Relaxed structures from a DFT study of the gas-phase protolysis Ga(CH3)3 + HCOOH → Ga(HCOO)(CH3)2 + CH4

They can include metastable forms and fragments. Learned potentials proposed many of the starting structures.

A free molecule (3 C, 1 Ga, 7 H and 2 O atoms, singlet), relaxed in ωB97X-D3(BJ):
13
pbc="F F F"
Ga 0.05 -0.168 -0.018
C -1.193 -1.43 0.8
H -0.694 -2.021 1.584
H -2.042 -0.899 1.256
H -1.588 -2.134 0.051
C 1.732 -0.361 -0.989
H 1.593 -0.963 -1.9
H 2.125 0.624 -1.282
H 2.49 -0.864 -0.367
O -1 1.422 -0.785
C -0.63 2.093 0.22
H -0.946 3.146 0.33
O 0.102 1.556 1.099

The reactants' complex (4 C, 1 Ga, 11 H and 2 O atoms, singlet), relaxed in ωB97X-D3(BJ):
18
pbc="F F F"
Ga 0.401 -0.214 -0.43
C 0.958 -2.062 -0.829
H 1.792 -2.381 -0.185
H 1.296 -2.149 -1.876
H 0.128 -2.773 -0.692
C -1.378 0.346 -1.195
H -2.218 -0.32 -0.939
H -1.699 1.395 -1.049
H -1.242 0.255 -2.287
C 1.693 1.249 -0.097
H 2.107 1.622 -1.048
H 1.223 2.109 0.408
H 2.54 0.913 0.522
O -0.153 -0.496 1.684
C -0.966 0.205 2.26
H -1.117 0.154 3.352
O -1.752 1.09 1.689
H -1.613 1.058 0.712
